Relaxed point defects in BCuTe2 (I-42d)

Each is one defect in a periodic cell, named by the atoms that it adds and removes. Nearby atoms may have rearranged, and its site needn't be the most stable one. Unless it was free, the lattice is the bulk crystal's, which may come from another functional.

Te in place of one B atom (B11Cu12Te25, charge +1), loosely relaxed in r2SCAN+rVV10:
48
Lattice="2.8257 -8.4771 -5.3519 2.8257 8.4771 -5.3519 8.4771 -2.8257 5.3519" pbc="T T T"
B 5.625 -2.926 -7.81
Te 7.143 -1.624 -6.684
Te 4.271 1.715 -6.634
Te 4.304 -4.228 -6.511
Cu 5.795 0.09 -5.443
B 2.857 2.917 -5.357
B 2.861 -2.884 -5.337
B 8.503 -2.83 -5.321
Cu 11.278 0.005 -5.349
Cu 5.681 -5.862 -5.137
Te 4.211 -1.4 -4.187
Te 3.839 -7.105 -3.989
Te 7.302 -4.279 -3.999
Te 9.679 -1.372 -3.974
Te 7.279 1.5 -4.014
Te 3.999 4.373 -4.013
Te 12.529 -4.408 -3.321
B 3.09 0.105 -2.889
Cu 5.574 -8.368 -2.724
B 8.482 -5.701 -2.66
B 2.872 -5.596 -2.656
Cu 5.691 -2.822 -2.739
B 8.446 0.051 -2.69
Cu 5.673 2.971 -2.717
Cu 11.031 -2.637 -2.317
Te 1.901 -1.345 -1.718
Te 9.779 -9.934 -1.524
Te 4.302 -4.401 -1.355
Te 7.059 -1.207 -1.364
Te 4.32 1.325 -1.388
Te 9.902 1.255 -1.355
Te 7.047 -6.901 -1.335
Te 7.099 4.489 -1.325
Te 9.793 -4.527 -1.191
Te 10.693 4.541 -0.507
B 5.646 0.02 -0.062
B 5.689 -5.616 -0.033
Cu 2.893 -2.888 -0.006
Cu 8.505 -2.724 0.021
Cu 8.5 2.863 0.084
Te 10.09 -7.085 1.329
Te 6.827 -4.12 1.298
Te 10.176 -1.36 1.296
Te 4.325 -1.316 1.255
Te 6.86 1.388 1.333
Cu 8.478 -5.558 2.606
B 5.541 -2.694 2.577
Cu 8.556 0.037 2.633

Te in place of one B atom (B11Cu12Te25, charge +2, atomic moments summing to 0.7 μB), loosely relaxed in r2SCAN+rVV10:
48
Lattice="2.8257 -8.4771 -5.3519 2.8257 8.4771 -5.3519 8.4771 -2.8257 5.3519" pbc="T T T"
B 5.631 -2.972 -7.882
Cu 8.522 -0.038 -7.882
Te 7.084 -1.683 -6.661
Te 4.276 1.665 -6.659
Te 4.239 -4.221 -6.575
B 2.86 -2.867 -5.361
Cu 5.761 0.048 -5.439
B 2.844 2.863 -5.375
Cu 5.588 5.662 -5.376
Cu 5.75 -5.714 -5.262
B 8.514 -2.845 -5.329
Cu 11.246 -0.01 -5.337
Te 4.178 -1.413 -4.152
Te 7.3 -4.231 -3.981
Te 9.692 -1.406 -3.971
Te 7.261 1.447 -4.011
Te 4.016 4.279 -4.011
Te 4.236 -6.888 -3.696
Te 12.558 -4.536 -3.527
B 2.976 0.012 -2.862
B 8.471 -5.67 -2.659
Cu 5.673 -2.809 -2.706
B 8.475 0.041 -2.675
Cu 5.656 2.884 -2.694
B 2.841 -5.55 -2.584
Cu 11.182 -2.731 -2.466
Te 1.68 -1.463 -1.802
Te 9.653 -9.809 -1.689
Te 7.055 -1.202 -1.357
Te 4.249 1.233 -1.393
Te 7.06 -6.842 -1.266
Te 4.27 -4.339 -1.291
Te 9.912 1.255 -1.341
Te 7.095 4.439 -1.321
Te 9.833 -4.478 -1.235
B 5.61 -0.003 -0.061
B 5.627 -5.612 0.001
Cu 8.44 -2.787 0.013
Cu 8.471 2.797 0.001
Te 11.216 5.517 -0.017
Te 10.126 -7.143 1.277
Te 6.815 -4.179 1.324
Te 4.303 -1.358 1.251
Te 10.137 -1.418 1.264
Te 6.805 1.426 1.289
Cu 8.407 -5.739 2.495
Cu 8.547 0.062 2.527
B 5.509 -2.794 2.556

Cu in place of one Te atom (B12Cu13Te23, charge +1), loosely relaxed in r2SCAN+rVV10:
48
Lattice="2.8257 -8.4771 -5.3519 2.8257 8.4771 -5.3519 8.4771 -2.8257 5.3519" pbc="T T T"
B 5.654 -2.847 -8.007
Te 7.061 -1.536 -6.768
Te 4.27 1.614 -6.748
Te 4.238 -4.096 -6.632
B 8.447 -2.788 -5.404
Cu 5.635 0.009 -5.368
B 2.831 2.825 -5.352
B 8.453 2.838 -5.353
B 2.99 -8.456 -5.29
Cu 5.68 5.668 -5.299
Cu 5.544 -5.826 -5.231
Cu 3.709 -7.046 -3.967
Te 7.224 -4.254 -4.046
Te 12.988 -4.221 -4.027
Te 4.052 -1.416 -4.027
Te 9.683 -1.419 -4.028
Te 7.249 1.408 -4.02
Te 4.055 4.226 -4.01
Cu 5.556 -8.328 -2.873
B 2.872 -5.617 -2.652
B 8.476 -5.639 -2.694
Cu 5.653 -2.828 -2.677
Cu 11.318 -2.834 -2.713
B 2.841 -0.019 -2.671
B 8.472 -0.002 -2.682
Cu 5.639 2.806 -2.658
B 8.493 5.649 -2.624
Te 7.019 -6.873 -1.411
Te 9.902 -4.424 -1.358
Te 1.468 -1.266 -1.357
Te 9.955 -10.098 -1.297
Te 4.237 -4.405 -1.339
Te 7.072 -1.232 -1.34
Te 4.216 1.215 -1.295
Te 9.904 1.224 -1.337
Te 7.054 4.431 -1.335
Cu 8.449 -8.482 -0.043
B 11.278 -5.659 -0.001
Cu 8.504 -2.821 0.005
B 5.673 0.005 0.001
Cu 8.495 2.854 0.016
Te 10.112 -7.118 1.311
Te 6.878 -4.235 1.321
Te 10.104 -1.416 1.34
Te 6.886 1.429 1.338
Te 4.462 -1.393 1.353
Cu 8.482 -5.672 2.658
Cu 8.478 -0.001 2.674

Cu in place of one Te atom (B12Cu13Te23, charge -1), loosely relaxed in r2SCAN+rVV10:
48
Lattice="2.8257 -8.4771 -5.3519 2.8257 8.4771 -5.3519 8.4771 -2.8257 5.3519" pbc="T T T"
B 5.641 -2.856 -7.993
Te 7.097 -1.525 -6.802
Te 4.28 1.628 -6.69
Te 4.283 -4.144 -6.568
B 8.44 -2.793 -5.391
Cu 5.665 -0.028 -5.361
Cu 11.272 -0.006 -5.369
B 2.823 2.812 -5.344
Cu 5.653 5.673 -5.277
Cu 5.409 -6.077 -4.947
Cu 3.398 -7.094 -3.995
Te 7.213 -4.283 -4.047
Te 12.956 -4.244 -4.019
Te 4.056 -1.431 -4.012
Te 9.679 -1.417 -3.99
Te 7.257 1.401 -4.003
Te 4.04 4.218 -3.979
Cu 5.422 -8.06 -3.009
B 8.479 -5.647 -2.676
Cu 5.667 -2.838 -2.673
Cu 11.336 -2.831 -2.671
B 2.833 -0.051 -2.66
B 8.471 -0.007 -2.655
B 8.438 5.671 -2.673
B 3.021 -5.686 -2.63
Cu 5.613 2.772 -2.62
Te 7.011 -6.87 -1.377
Te 1.421 -1.312 -1.38
Te 9.896 -10.142 -1.304
Te 9.92 -4.454 -1.338
Te 4.247 -4.365 -1.271
Te 7.071 -1.25 -1.311
Te 4.173 1.208 -1.25
Te 9.89 1.228 -1.319
Te 7.038 4.429 -1.334
B 11.297 -5.706 0.007
B 5.642 -5.624 -0.005
Cu 8.51 -2.857 0.025
B 0.166 0.002 -0.023
B 5.644 -0.017 0
Cu 8.468 2.844 0.023
Te 10.143 -7.147 1.34
Te 6.848 -4.228 1.35
Te 10.093 -1.425 1.371
Te 4.39 -1.338 1.381
Te 6.878 1.411 1.355
Cu 8.475 -5.708 2.616
Cu 8.466 -0.007 2.719

Cu in place of one Te atom (B12Cu13Te23, charge -3), loosely relaxed in r2SCAN+rVV10:
48
Lattice="2.8257 -8.4771 -5.3519 2.8257 8.4771 -5.3519 8.4771 -2.8257 5.3519" pbc="T T T"
B 5.613 -2.894 -7.958
Te 7.092 -1.559 -6.798
Te 4.244 1.671 -6.654
Te 4.261 -4.177 -6.542
B 8.46 -2.782 -5.381
Cu 5.643 -0.035 -5.385
B 2.918 -8.491 -5.303
Cu 5.648 5.625 -5.283
Cu 5.491 -5.937 -5.069
Cu 3.531 -7.046 -4.103
Te 7.219 -4.253 -4.103
Te 12.905 -4.309 -3.99
Te 4.041 -1.425 -4.002
Te 9.71 -1.411 -3.987
Te 7.267 1.384 -4.021
Te 3.996 4.201 -3.971
Cu 5.71 -7.621 -3.362
B 3.067 -5.8 -2.665
B 8.449 -5.625 -2.674
Cu 5.663 -2.851 -2.676
B 8.475 -0.02 -2.658
Cu 5.644 2.792 -2.663
Cu 11.318 2.753 -2.717
B 8.414 5.675 -2.671
Cu 11.362 -2.819 -2.643
B 2.811 -0.057 -2.639
Te 7.046 -6.874 -1.353
Te 9.918 -4.451 -1.344
Te 4.259 -4.411 -1.281
Te 1.396 -1.308 -1.33
Te 7.061 -1.262 -1.303
Te 4.21 1.212 -1.326
Te 9.876 1.208 -1.302
Te 7.043 4.415 -1.311
Te 9.864 -10.186 -1.245
Cu 8.481 -8.448 0.012
B 11.292 -5.704 0.014
B 5.674 -5.639 -0.002
Cu 8.499 -2.876 0.038
B 5.598 -0.038 0.004
Cu 8.439 2.78 0.049
B 11.229 -0.063 0.067
Te 10.18 -7.143 1.359
Te 6.841 -4.245 1.373
Te 10.019 -1.446 1.433
Te 4.318 -1.331 1.406
Te 6.832 1.379 1.384
Cu 8.407 -0.032 2.794

Cu in place of one Te atom (B12Cu13Te23, charge -2, atomic moments summing to 0.6 μB), loosely relaxed in r2SCAN+rVV10:
48
Lattice="2.8257 -8.4771 -5.3519 2.8257 8.4771 -5.3519 8.4771 -2.8257 5.3519" pbc="T T T"
B 5.632 -2.885 -7.958
Te 7.114 -1.556 -6.802
Te 4.27 1.644 -6.679
Te 4.259 -4.165 -6.551
B 8.447 -2.806 -5.383
Cu 5.668 -0.038 -5.382
Cu 11.272 0.014 -5.35
Cu 5.648 5.638 -5.279
Cu 5.452 -5.974 -5.035
Cu 3.456 -7.049 -4.056
Te 7.216 -4.274 -4.065
Te 12.94 -4.285 -3.992
Te 4.056 -1.427 -4.014
Te 9.691 -1.424 -3.987
Te 7.258 1.389 -4.009
Te 4.016 4.204 -3.971
Cu 5.624 -7.729 -3.286
B 3.015 -5.72 -2.657
B 8.471 -5.638 -2.67
Cu 5.662 -2.847 -2.672
Cu 11.351 -2.83 -2.658
B 2.822 -0.062 -2.652
B 8.473 -0.02 -2.656
B 8.412 5.671 -2.668
Cu 5.623 2.774 -2.643
Te 7.028 -6.858 -1.358
Te 9.864 -10.172 -1.262
Te 9.921 -4.451 -1.339
Te 4.247 -4.397 -1.282
Te 1.412 -1.306 -1.344
Te 7.066 -1.258 -1.304
Te 4.191 1.201 -1.291
Te 9.89 1.212 -1.318
Te 7.045 4.403 -1.315
B 11.29 -5.701 0.016
B 5.651 -5.629 0.005
Cu 8.503 -2.869 0.037
B 0.121 -0.007 0.018
B 5.624 -0.029 0.004
B 11.27 -0.043 0.036
Cu 8.473 2.797 0.049
Te 10.142 -7.134 1.348
Te 6.841 -4.233 1.371
Te 10.059 -1.438 1.405
Te 4.347 -1.334 1.389
Te 6.862 1.385 1.378
Cu 8.483 -5.701 2.634
Cu 8.431 -0.039 2.768

B in place of one Te atom (B13Cu12Te23, charge +1), loosely relaxed in r2SCAN+rVV10:
48
Lattice="2.8257 -8.4771 -5.3519 2.8257 8.4771 -5.3519 8.4771 -2.8257 5.3519" pbc="T T T"
B 5.682 -2.85 -7.987
Te 7.111 -1.481 -6.837
Te 4.278 1.58 -6.784
Te 4.298 -4.145 -6.577
B 8.478 -2.754 -5.398
Cu 5.64 -0.017 -5.387
B 2.868 2.834 -5.369
B 2.825 -2.856 -5.341
B 2.975 -8.256 -5.075
Cu 5.338 -6.102 -4.837
Te 7.246 -4.248 -4.086
B 3.673 -7.088 -4.032
Te 12.951 -4.229 -3.996
Te 4.062 -1.417 -4.012
Te 9.706 -1.387 -4.019
Te 7.25 1.396 -4.024
Te 4.089 4.238 -4.024
Cu 5.35 -8.019 -3.14
B 3.051 -5.879 -2.935
B 8.48 -5.642 -2.675
Cu 5.658 -2.854 -2.688
Cu 11.295 -2.856 -2.68
B 8.472 0.006 -2.654
B 2.842 0.015 -2.62
Cu 5.633 2.8 -2.646
B 8.489 5.665 -2.642
Te 7.005 -6.886 -1.43
Te 4.238 -4.493 -1.418
Te 9.927 -10.061 -1.293
Te 9.899 -4.439 -1.337
Te 1.403 -1.16 -1.294
Te 7.068 -1.244 -1.337
Te 9.915 1.231 -1.343
Te 7.07 4.437 -1.344
Te 4.21 1.254 -1.247
Cu 2.862 -2.835 -0.067
Cu 8.453 -8.43 -0.044
B 5.636 -5.646 -0.011
Cu 8.505 -2.826 0.026
B 5.656 -0.002 0.009
Cu 8.498 2.845 0.01
Te 10.128 -7.117 1.312
Te 6.878 -4.236 1.332
Te 4.421 -1.388 1.328
Te 10.139 -1.414 1.32
Te 6.904 1.419 1.348
Cu 8.524 -5.649 2.694
Cu 8.505 -0.009 2.687

B in place of one Te atom (B13Cu12Te23, charge -1), loosely relaxed in r2SCAN+rVV10:
48
Lattice="2.8257 -8.4771 -5.3519 2.8257 8.4771 -5.3519 8.4771 -2.8257 5.3519" pbc="T T T"
B 5.67 -2.863 -7.973
Te 7.115 -1.482 -6.844
Te 4.249 1.556 -6.723
Te 4.297 -4.166 -6.543
B 2.827 -2.875 -5.357
B 8.484 -2.76 -5.435
Cu 5.672 -0.038 -5.356
B 2.861 2.809 -5.376
B 2.981 -8.215 -5.078
Cu 5.336 -6.153 -4.871
Te 7.253 -4.255 -4.103
B 3.665 -7.037 -4.009
Te 12.962 -4.226 -3.974
Te 4.048 -1.428 -4.006
Te 9.706 -1.408 -4.02
Te 7.257 1.411 -4.019
Te 4.062 4.255 -4.022
Cu 5.387 -7.972 -3.204
B 2.947 -5.929 -2.916
B 8.477 -5.654 -2.7
Cu 5.655 -2.885 -2.697
Cu 11.285 -2.865 -2.671
B 8.484 -0.006 -2.687
Cu 5.636 2.819 -2.669
B 2.854 -0.012 -2.645
Te 7.009 -6.881 -1.415
Te 4.204 -4.515 -1.415
Te 7.067 -1.249 -1.356
Te 7.077 4.441 -1.353
Te 9.91 -10.045 -1.275
Te 9.885 -4.456 -1.333
Te 4.229 1.246 -1.28
Te 9.917 1.22 -1.343
Te 1.421 -1.125 -1.239
Cu 8.446 -8.418 -0.031
B 5.642 -5.634 -0.044
Cu 2.881 -2.831 -0.04
Cu 8.506 -2.82 0.02
B 5.682 0.001 -0.019
Cu 8.523 2.858 0.006
Te 10.114 -7.103 1.336
Te 6.877 -4.232 1.337
Te 4.438 -1.359 1.337
Te 10.12 -1.418 1.349
Te 6.916 1.426 1.345
Cu 8.537 -5.606 2.722
B 5.676 -2.8 2.683
Cu 8.511 0.003 2.693

B in place of one Te atom (B13Cu12Te23, charge -3), loosely relaxed in r2SCAN+rVV10:
48
Lattice="2.8257 -8.4771 -5.3519 2.8257 8.4771 -5.3519 8.4771 -2.8257 5.3519" pbc="T T T"
B 5.641 -2.847 -7.982
Te 7.08 -1.564 -6.706
Te 4.238 -4.05 -6.631
Te 4.163 1.721 -6.639
Cu 5.642 5.472 -5.517
B 8.475 -2.781 -5.374
Cu 5.579 0.045 -5.386
Cu 5.237 -5.774 -4.882
B 3.647 -8.542 -4.662
B 3.866 -7.1 -4.02
Te 7.238 -4.21 -4.048
Te 13.109 -4.126 -3.95
Te 4.006 -1.35 -3.988
Te 9.726 -1.382 -4.004
Te 7.225 1.412 -4.033
Te 3.993 4.204 -4.003
B 3.648 -5.645 -3.425
Cu 5.273 -8.391 -3.188
B 8.426 -5.647 -2.692
Cu 5.659 -2.764 -2.68
B 8.48 0.034 -2.684
Cu 11.356 -2.802 -2.626
B 2.793 0.007 -2.587
Cu 5.608 2.81 -2.634
Te 6.975 -6.975 -1.483
Te 4.312 -4.531 -1.499
Te 9.854 -4.397 -1.36
Te 9.791 -10.218 -1.34
Te 7.033 -1.165 -1.338
Te 9.882 1.235 -1.294
Te 7.048 4.443 -1.35
Te 1.42 -1.209 -1.239
Te 4.13 1.321 -1.218
Cu 8.498 -8.441 -0.105
B 5.664 -5.693 -0.099
B 11.266 -5.606 -0.035
Cu 8.427 -2.818 0.014
B 5.597 0.044 0.002
B 11.192 -0.104 0.073
Cu 8.559 2.944 0.052
Te 4.353 -1.473 1.218
Te 10.26 -7.169 1.258
Te 6.853 -4.298 1.323
Te 6.872 1.457 1.348
Te 9.964 -1.42 1.464
B 5.58 -2.771 2.612
Cu 8.565 -5.74 2.665
Cu 8.339 0.009 2.817

B in place of one Te atom (B13Cu12Te23, charge -2, atomic moments summing to 0.7 μB), loosely relaxed in r2SCAN+rVV10:
48
Lattice="2.8257 -8.4771 -5.3519 2.8257 8.4771 -5.3519 8.4771 -2.8257 5.3519" pbc="T T T"
B 6.405 -0.07 -10.019
B 5.656 -2.867 -7.96
Te 7.079 -1.542 -6.721
Te 4.225 -4.066 -6.611
Te 4.174 1.658 -6.629
Cu 5.652 5.502 -5.485
B 8.495 -2.768 -5.388
Cu 5.603 0.01 -5.348
Cu 5.232 -5.806 -4.845
Te 7.237 -4.187 -4.055
B 3.824 -7.106 -4.012
Te 4.003 -1.369 -3.982
Te 9.731 -1.367 -4.014
Te 7.238 1.41 -4.027
Te 4.013 4.206 -3.997
Te 13.075 -4.163 -3.927
B 3.585 -5.642 -3.413
Cu 5.282 -8.367 -3.231
B 8.425 -5.635 -2.695
Cu 5.65 -2.775 -2.672
B 8.489 0.035 -2.68
Cu 11.329 -2.797 -2.632
B 2.794 0.019 -2.592
Cu 5.617 2.805 -2.63
Te 6.975 -6.96 -1.488
Te 4.285 -4.527 -1.494
Te 9.822 -10.183 -1.368
Te 9.854 -4.395 -1.36
Te 7.033 -1.169 -1.344
Te 9.91 1.223 -1.301
Te 7.059 4.436 -1.344
Te 1.425 -1.198 -1.237
Te 4.134 1.315 -1.217
Cu 8.492 -8.449 -0.126
B 5.654 -5.688 -0.099
B 11.259 -5.607 -0.031
Cu 8.429 -2.811 0.011
B 5.606 0.044 -0.002
Cu 8.565 2.912 0.034
B 11.226 -0.096 0.068
Te 4.379 -1.466 1.234
Te 10.228 -7.157 1.259
Te 6.858 -4.295 1.315
Te 6.861 1.475 1.341
Te 9.979 -1.416 1.444
B 5.597 -2.789 2.625
Cu 8.562 -5.719 2.673
Cu 8.359 0.035 2.76

B in place of one Te atom (B13Cu12Te23, charge -4, atomic moments summing to 0.5 μB), loosely relaxed in r2SCAN+rVV10:
48
Lattice="2.8257 -8.4771 -5.3519 2.8257 8.4771 -5.3519 8.4771 -2.8257 5.3519" pbc="T T T"
B 5.631 -2.842 -7.987
Te 7.076 -1.562 -6.703
Te 4.238 -4.057 -6.639
Te 4.147 1.697 -6.646
B 8.454 -2.79 -5.36
Cu 5.579 0.038 -5.384
Cu 5.259 -5.788 -4.889
B 3.689 -8.564 -4.637
B 3.894 -7.102 -4.022
Te 7.197 -4.211 -4.04
Te 13.09 -4.129 -3.952
Te 4.028 -1.364 -3.977
Te 9.72 -1.375 -4.012
Te 7.237 1.412 -4.039
Te 3.997 4.217 -4.011
B 3.68 -5.641 -3.44
Cu 5.288 -8.398 -3.193
B 8.408 -5.648 -2.699
B 8.486 0.036 -2.689
Cu 5.666 -2.759 -2.626
Cu 11.322 -2.831 -2.628
B 2.794 -0.013 -2.629
Cu 5.617 2.821 -2.637
Te 6.981 -6.987 -1.482
Te 4.314 -4.55 -1.496
Te 9.799 -10.195 -1.347
Te 9.843 -4.425 -1.346
Te 1.43 -1.192 -1.255
Te 7.048 -1.155 -1.313
Te 9.892 1.246 -1.303
Te 7.041 4.463 -1.34
Te 4.131 1.315 -1.235
Cu 2.822 -2.994 -0.188
Cu 8.505 -8.432 -0.101
B 5.685 -5.695 -0.095
B 11.261 -5.622 -0.021
Cu 8.425 -2.843 0.027
B 5.581 0.046 0.001
Cu 8.552 2.942 0.049
B 11.193 -0.1 0.065
Te 4.328 -1.454 1.221
Te 10.249 -7.169 1.286
Te 6.84 -4.302 1.346
Te 6.85 1.462 1.338
Te 9.963 -1.416 1.447
B 5.558 -2.728 2.62
Cu 8.58 -5.71 2.66
Cu 8.342 0.024 2.79

B in place of one Cu atom (B13Cu11Te24, charge +2), relaxed in r2SCAN+rVV10:
48
Lattice="2.8257 -8.4771 -5.3519 2.8257 8.4771 -5.3519 8.4771 -2.8257 5.3519" pbc="T T T"
B 5.577 -2.776 -8.047
Cu 8.47 0.007 -8.015
Te 4.258 -4.064 -6.713
Te 6.992 -1.486 -6.637
Te 4.311 1.497 -6.634
B 2.886 -2.824 -5.424
Cu 5.638 5.655 -5.356
Cu 5.687 -5.623 -5.348
B 8.459 -2.785 -5.293
B 5.653 0.001 -5.346
B 2.807 2.78 -5.287
Te 4.085 -7.074 -4.055
Te 12.89 -4.224 -4.085
Te 4.166 -1.345 -4.063
Te 7.132 1.347 -4.06
Te 7.261 -4.23 -3.992
Te 9.721 -1.392 -3.987
Te 4.031 4.275 -3.999
B 2.902 -5.699 -2.696
B 8.493 -5.661 -2.689
Cu 5.66 -2.813 -2.68
Cu 11.319 -2.845 -2.668
B 8.424 -0.081 -2.671
B 2.887 0.052 -2.691
Cu 5.633 2.841 -2.687
Cu 11.306 2.81 -2.669
B 8.457 5.654 -2.678
Te 4.227 -4.418 -1.357
Te 1.448 -1.225 -1.386
Te 9.901 1.17 -1.357
Te 9.887 -10.077 -1.344
Te 7.075 -6.881 -1.34
Te 9.896 -4.442 -1.326
Te 7.055 -1.271 -1.27
Te 4.264 1.237 -1.312
Te 7.01 4.477 -1.341
B 5.606 -5.676 -0.084
Cu 8.517 -8.447 0.023
B 5.634 -0.013 0.016
Cu 8.447 2.807 -0.033
Cu 8.462 -2.908 0.067
Te 4.402 -1.426 1.35
Te 6.871 1.405 1.335
Te 10.145 -7.042 1.366
Te 6.792 -4.318 1.376
Te 10.062 -1.437 1.366
Cu 8.467 0.003 2.677
B 8.499 -2.814 5.295

B in place of one Cu atom (B13Cu11Te24, charge +1, atomic moments summing to 0.6 μB), loosely relaxed in r2SCAN+rVV10:
48
Lattice="2.8257 -8.4771 -5.3519 2.8257 8.4771 -5.3519 8.4771 -2.8257 5.3519" pbc="T T T"
B 5.62 -2.78 -8.002
Cu 8.458 -0.021 -7.999
B 5.673 2.793 -8.022
Te 4.259 -4.073 -6.696
Te 7.069 -1.582 -6.577
Te 4.263 1.601 -6.559
B 2.887 -2.811 -5.417
B 5.667 -0.024 -5.431
Cu 5.642 5.647 -5.36
Cu 5.667 -5.637 -5.311
B 8.543 -2.875 -5.327
Te 4.156 -1.321 -4.082
Te 7.117 1.329 -4.094
Te 4.061 -7.073 -4.01
Te 7.291 -4.246 -3.991
Te 12.913 -4.222 -4.029
Te 9.734 -1.425 -3.973
Te 3.995 4.293 -4.011
B 8.494 -5.675 -2.675
Cu 5.665 -2.803 -2.716
B 8.417 -0.056 -2.702
B 2.874 0.051 -2.706
Cu 5.598 2.828 -2.721
B 8.466 5.63 -2.684
Cu 11.366 -2.809 -2.614
Te 4.236 -4.416 -1.377
Te 1.438 -1.229 -1.382
Te 9.826 1.259 -1.377
Te 7.061 4.389 -1.363
Te 9.881 -10.094 -1.331
Te 7.072 -6.898 -1.335
Te 9.904 -4.432 -1.334
Te 7.057 -1.262 -1.299
Te 4.244 1.242 -1.313
B 5.599 -5.685 -0.087
Cu 8.511 -8.462 0.039
Cu 8.476 -2.878 0.046
B 0.019 0.004 -0.031
B 5.634 -0.012 0.001
B 11.211 0.06 0.003
Cu 8.456 2.832 0.02
Te 6.806 -4.301 1.338
Te 4.409 -1.431 1.347
Te 10.073 -1.406 1.341
Te 10.144 -7.038 1.354
Te 6.871 1.39 1.351
Cu 8.478 -5.654 2.657
Cu 8.47 -0.014 2.692

One Cu vacancy (B24Cu23Te48, charge -1), relaxed in r2SCAN+rVV10:
95
Lattice="-8.4771 -8.4771 -5.3519 8.4771 -8.4771 -5.3519 5.6514 -5.6514 10.7039" pbc="T T T"
Te 1.21 -15.54 -9.34
B -0.026 -14.126 -7.996
Te 1.42 -12.898 -6.692
Te -1.317 -15.375 -6.581
B 2.811 -14.134 -5.331
Cu -5.642 -11.298 -5.336
Cu 0.002 -11.31 -5.333
Cu 5.668 -11.294 -5.323
B -2.838 -8.476 -5.335
B 8.479 -8.48 -5.333
Te 1.585 -15.634 -4.13
Te 4.06 -18.371 -4.019
Te -1.609 -12.73 -4.011
Te 4.044 -12.717 -4.016
Te -4.063 -9.878 -3.984
Te 1.616 -9.877 -4.02
Te 7.27 -9.887 -3.982
Te -1.604 -7.055 -4.017
Te 4.079 -7.062 -3.992
B 2.826 -16.929 -2.706
Cu 0.041 -14.194 -2.745
Cu 5.657 -14.125 -2.686
B -2.826 -11.308 -2.679
B 2.832 -11.299 -2.676
Cu 0.007 -8.464 -2.686
B -2.825 -5.65 -2.665
B 2.842 -5.64 -2.675
B 8.507 -11.297 -2.636
Cu -5.708 -8.506 -2.618
Cu 5.704 -8.444 -2.61
Te 1.42 -18.166 -1.358
Te 4.237 -15.731 -1.354
Te 1.407 -12.543 -1.372
Te -1.406 -10.087 -1.351
Te -4.244 -12.524 -1.347
Te 7.069 -12.533 -1.332
Te 4.251 -10.094 -1.339
Te -4.247 -6.867 -1.34
Te 1.423 -6.865 -1.341
Te -1.411 -4.43 -1.329
Te 4.25 -4.422 -1.338
Te 9.804 -10.054 -1.225
Cu 2.832 -19.761 -0.011
B 0.005 -16.951 -0.016
B 5.647 -16.948 -0.001
Cu 2.833 -14.114 -0.013
Cu 8.491 -14.119 0.023
B -5.653 -11.287 -0.022
B 0.002 -11.32 -0.016
B 5.673 -11.297 0.026
Cu -2.825 -8.476 -0.02
Cu 2.825 -8.489 -0.012
B 5.663 -5.665 -0.026
B 0.011 -5.647 0.007
Te 6.905 -9.8 1.225
Te 4.432 -18.362 1.344
Te 1.224 -15.536 1.327
Te 6.871 -15.539 1.344
Te -1.225 -12.728 1.325
Te 4.438 -12.714 1.341
Te 10.095 -12.699 1.345
Te 1.221 -9.905 1.329
Te -1.215 -7.068 1.332
Te 4.426 -7.065 1.325
Te 1.225 -4.233 1.352
Cu 8.449 -11.238 2.618
B 5.66 -8.502 2.639
Cu 2.837 -16.932 2.675
Cu 8.49 -16.936 2.685
B -0.005 -14.134 2.676
B 5.655 -14.119 2.688
B 11.31 -14.124 2.676
Cu -2.825 -11.315 2.669
Cu 2.815 -11.324 2.674
B -0.001 -8.487 2.676
Cu 2.821 -5.669 2.669
Te -1.416 -15.356 4.02
Te 4.244 -15.342 4.033
Te 9.908 -15.344 4.025
Te 1.399 -12.912 4.022
Te 7.089 -12.884 3.994
Te 12.723 -12.912 4.019
Te -1.414 -9.705 4.017
Te 4.242 -9.702 3.992
Te 1.408 -7.264 4.017
Te 7.065 -7.267 3.987
Cu 5.656 -11.297 5.335
B 2.831 -8.488 5.345
Cu 5.644 -5.666 5.324
B 8.497 -14.108 5.356
Cu -0.008 -11.307 5.378
Te 1.609 -9.886 6.696
Te 7.267 -9.89 6.68
Te 4.049 -7.069 6.681
Cu 5.65 -8.487 8.02
